Relaxed structures from a DFT study of the aqueous equilibrium [Zn(H2O)6]²⁺ + C2H3O3⁻ ⇌ [Zn(C2H3O3)(H2O)4]⁺ + 2 H2O; ligand, in any protonation state: glycolate

They can include metastable forms and fragments. Learned potentials proposed many of the starting structures.

A dissolved species (2 C, 13 H, 8 O and 1 Zn atoms, charge +1, singlet), relaxed in B3LYP-D4 in a continuum of water:
24
pbc="F F F"
Zn -0.844 -0.041 -0.549
O 3.815 0.226 2.254
C 3.239 0.419 0.975
C 1.746 0.115 0.968
O 1.148 0.258 -0.143
O 1.219 -0.249 2.047
H 3.724 -0.233 0.229
H 3.375 1.463 0.641
O -0.435 -2.041 -1.227
O -1.273 2.017 -0.084
O -1.311 -0.647 1.437
O -2.906 -0.378 -1.022
O -0.536 0.59 -2.574
H -0.577 2.431 0.453
H -3.517 -0.211 -0.286
H 0.321 -2.454 -0.779
H -0.76 -0.077 -3.242
H -0.402 -0.578 1.847
H 3.086 -0.054 2.839
H -3.244 0.152 -1.762
H -1.034 1.385 -2.826
H -1.566 -1.581 1.502
H -1.172 -2.663 -1.114
H -2.095 2.152 0.417

A dissolved species (2 C, 11 H, 7 O and 1 Zn atoms, charge +1, singlet), relaxed in B3LYP-D4 in a continuum of water:
21
pbc="F F F"
Zn -0.385 -0.079 0.438
O 0.49 0.051 -1.527
C 1.492 1.067 -1.622
C 1.44 1.989 -0.402
O 0.681 1.65 0.568
O 2.152 3.008 -0.422
H 2.495 0.616 -1.664
H 1.338 1.67 -2.531
O -1.172 0.029 2.394
O -2.157 0.925 -0.261
O 1.273 -1.269 1.161
O -1.363 -1.909 0.003
H -1.378 -0.829 2.799
H 1.89 -1.525 0.456
H -2.267 0.889 -1.225
H -2.019 -1.852 -0.712
H 0.797 -0.772 -1.939
H -0.764 -2.629 -0.252
H 1.038 -2.098 1.607
H -0.589 0.479 3.027
H -2.992 0.59 0.104

A dissolved species (2 C, 9 H, 6 O and 1 Zn atoms, charge +1, singlet), relaxed in B3LYP-D4 in a continuum of water:
18
pbc="F F F"
Zn 0.297 0.171 -0.519
O -1.134 -0.811 0.733
C -1.42 -0.061 1.917
C -0.853 1.353 1.798
O -0.102 1.608 0.788
O -1.136 2.171 2.684
H -0.963 -0.54 2.797
H -2.508 0.004 2.074
O -0.823 -0.291 -2.169
O 1.547 1.394 -1.661
O 1.743 -1.229 -0.119
H 1.427 -2.116 0.124
H -0.358 -0.357 -3.02
H 2.104 0.953 -2.324
H 2.149 1.959 -1.148
H -1.367 -1.092 -2.094
H -1.024 -1.753 0.939
H 2.423 -1.363 -0.8

A dissolved species (2 C, 13 H, 8 O and 1 Zn atoms, charge +1, singlet), relaxed in B3LYP-D4 in a continuum of water:
24
pbc="F F F"
Zn -0.904 -0.182 -0.403
O 3.753 -0.117 0.087
C 3.104 0.48 1.195
C 1.588 0.471 1.062
O 1.123 -0.049 -0.004
O 0.896 0.964 1.985
H 3.425 1.53 1.312
H 3.364 -0.051 2.128
O -0.652 -2.227 -0.932
O -1.111 1.887 0.178
O -1.334 -0.662 1.657
O -2.98 -0.403 -0.805
O -0.676 0.441 -2.434
H -0.551 1.943 0.98
H -3.557 -0.249 -0.039
H -1.251 -2.559 -1.621
H -0.188 1.275 -2.534
H -0.616 -0.161 2.106
H 3.045 -0.392 -0.526
H -3.321 0.172 -1.508
H -0.207 -0.197 -2.996
H -1.188 -1.595 1.882
H 0.243 -2.455 -1.233
H -2.004 2.136 0.464

A dissolved species (2 C, 11 H, 7 O and 1 Zn atoms, charge +1, singlet), relaxed in B3LYP-D4 in a continuum of water:
21
pbc="F F F"
Zn -0.39 -0.091 0.448
O 0.465 0.05 -1.529
C 1.466 1.067 -1.626
C 1.449 1.965 -0.387
O 0.7 1.62 0.588
O 2.176 2.974 -0.4
H 2.467 0.616 -1.706
H 1.29 1.691 -2.517
O -1.194 0.027 2.399
O -2.15 0.925 -0.263
O 1.272 -1.276 1.177
O -1.378 -1.916 0.035
H -1.429 -0.829 2.793
H 2.044 -1.249 0.587
H -2.255 0.886 -1.228
H -2.014 -1.867 -0.698
H 0.773 -0.771 -1.943
H -0.789 -2.657 -0.183
H 1.091 -2.22 1.315
H -0.6 0.451 3.04
H -2.992 0.604 0.1

A dissolved species with 12 outer waters (2 C, 37 H, 20 O and 1 Zn atoms, charge +1, singlet), relaxed in B3LYP-D4 in a continuum of water:
60
pbc="F F F"
Zn -0.333 0.085 0.43
O 4.311 0.235 -0.004
C 3.965 0.533 1.333
C 2.465 0.463 1.612
O 1.694 0.466 0.614
O 2.098 0.425 2.821
H 4.305 1.544 1.624
H 4.477 -0.186 1.99
O 0.287 -1.842 -0.269
O -0.671 2.129 1.053
O -0.411 -0.536 2.52
O -2.398 -0.501 0.34
O -0.546 0.9 -1.537
H -0.282 2.332 1.943
H -2.794 -0.33 1.228
H -0.183 -2.248 -1.04
H 0.022 1.698 -1.624
H 0.477 -0.224 2.832
H 3.917 0.908 -0.62
H -2.864 0.121 -0.272
H -0.401 0.326 -2.335
H -0.378 -1.525 2.535
H 1.252 -1.871 -0.492
H -1.627 2.383 1.113
O -3.238 1.457 -1.35
H -2.292 1.407 -1.624
H -3.764 1.283 -2.144
O -3.35 2.592 1.245
H -3.442 1.821 1.84
H -3.531 2.246 0.348
O 0.551 2.639 3.42
H -0.009 2.456 4.19
H 1.144 1.856 3.345
O 0.874 3.182 -0.987
H 0.341 3.014 -0.174
H 0.584 4.041 -1.328
O -3.33 -2.832 -0.832
H -3.022 -2.051 -0.315
H -3.402 -3.553 -0.188
O 2.481 -0.398 -3.298
H 1.526 -0.508 -3.497
H 2.649 -1.024 -2.56
O -1.1 -2.956 -2.333
H -0.862 -3.859 -2.591
H -1.971 -3.016 -1.856
O -3.016 0.275 2.887
H -3.531 -0.243 3.523
H -2.072 0.041 3.037
O -0.273 -0.741 -3.646
H -0.779 -0.534 -4.447
H -0.634 -1.592 -3.295
O 2.93 -1.905 -0.983
H 3.497 -1.203 -0.571
H 3.447 -2.724 -0.963
O 3.225 1.876 -1.89
H 2.884 1.133 -2.444
H 2.426 2.332 -1.551
O -0.217 -3.22 2.068
H -0.037 -2.898 1.153
H -1.072 -3.673 2.014

A dissolved species with 12 outer waters (2 C, 35 H, 19 O and 1 Zn atoms, charge +1, singlet), relaxed in B3LYP-D4 in a continuum of water:
57
pbc="F F F"
Zn -0.593 -0.345 -0.319
O 0.376 -0.327 -2.207
C 1.441 0.599 -2.32
C 1.435 1.567 -1.141
O 0.63 1.334 -0.181
O 2.228 2.532 -1.177
H 2.417 0.086 -2.325
H 1.358 1.188 -3.249
O -1.379 0.009 1.629
O -2.148 0.851 -1.256
O 0.889 -1.699 0.478
O -1.821 -2.031 -0.616
H -1.789 -0.795 1.985
H 1.811 -1.324 0.419
H -2.737 0.28 -1.795
H -2.438 -1.884 -1.374
H 0.543 -1.171 -2.723
H -1.281 -2.823 -0.836
H 0.75 -1.906 1.438
H -0.649 0.25 2.275
H -2.707 1.31 -0.591
O 0.521 0.607 3.378
H 0.217 1.487 3.711
H 1.413 0.791 2.993
O -3.348 -1.209 -2.707
H -4.286 -1.432 -2.807
H -2.895 -1.554 -3.514
O 2.994 1.231 2.361
H 3.674 1.285 3.049
H 2.895 2.156 2.003
O 0.599 -2.599 -3.506
H -0.262 -2.58 -3.979
H 0.467 -3.195 -2.734
O -1.88 -2.249 -4.801
H -1.772 -1.641 -5.551
H -2.278 -3.047 -5.186
O -3.058 2.096 1.021
H -3.912 2.19 1.469
H -2.602 1.333 1.445
O -0.574 3.443 1.162
H -0.084 2.717 0.711
H -1.512 3.167 1.096
O 3.343 -0.619 0.381
H 4.045 -1.233 0.645
H 3.302 0.055 1.104
O 2.613 3.663 1.249
H 1.755 3.992 1.56
H 2.431 3.317 0.335
O -0.203 3.197 3.863
H -0.35 3.341 2.892
H -1.059 3.373 4.28
O 0.491 -2.174 3.137
H 0.511 -1.249 3.459
H 1.228 -2.617 3.583
O 0.221 -3.835 -1.068
H 0.376 -4.718 -0.702
H 0.644 -3.19 -0.448
